Relaxed structures: Fm-3m PaAs(100) on Fm-3m TiN(100)

1 cell of PaAs(100) on 2 of TiN(100), with [01-1] along [001]; the film is strained by +3.8% and +3.8% in the plane and −1.1% along its normal. The learned potential PET-MAD placed the film on the substrate, for up to three pairs of terminations. DFT then relaxed up to 6 Å on each side of the interface, with the rest of the substrate held and the rest of the film rigid, and the same atoms of each slab alone.

The interface (4 As, 12 N, 4 Pa and 12 Ti atoms), relaxed in r2SCAN+rVV10:
32
Lattice="2.9929 2.9929 0 -2.9929 2.9929 0 0 0 35.84" pbc="T T F"
N -2.991 2.993 6.957
N 0.001 2.993 6.957
Ti -1.496 4.487 7.139
Ti 1.497 4.487 7.139
Ti -0.002 2.991 9.14
Ti 2.991 2.991 9.14
N -1.497 4.488 9.12
N 1.496 4.488 9.12
Ti 1.494 1.496 11.22
N 0 2.992 11.25
Ti 1.494 4.489 11.22
N 0 5.984 11.25
N 1.495 1.495 13.34
N 1.495 4.488 13.313
Ti -0.002 2.991 13.369
Ti 2.991 2.991 13.368
Ti 1.495 4.488 15.426
N -0.002 2.991 15.487
N 2.991 2.991 15.487
Ti -1.498 4.487 15.478
N 1.495 4.487 17.441
Ti -0.001 2.99 17.52
Ti 2.99 2.99 17.52
N -1.498 4.486 17.783
Pa -1.501 4.476 20.256
As 1.492 4.474 20.279
As -1.504 4.455 23.157
Pa 1.488 4.454 23.152
As 1.487 4.458 25.973
Pa -1.5 4.456 26.051
Pa 1.492 4.43 28.688
As -1.508 4.423 29.001

The strained slab of Fm-3m PaAs(100) alone (4 As and 4 Pa atoms), relaxed in r2SCAN+rVV10:
8
Lattice="2.9929 2.9929 0 -2.9929 2.9929 0 0 0 22.4" pbc="T T F"
As 1.5 4.428 6.728
Pa -1.493 4.427 7.056
Pa 1.5 4.445 9.724
As -1.493 4.447 9.824
As 1.498 4.456 12.579
Pa -1.488 4.455 12.656
Pa 1.504 4.429 15.294
As -1.497 4.422 15.607
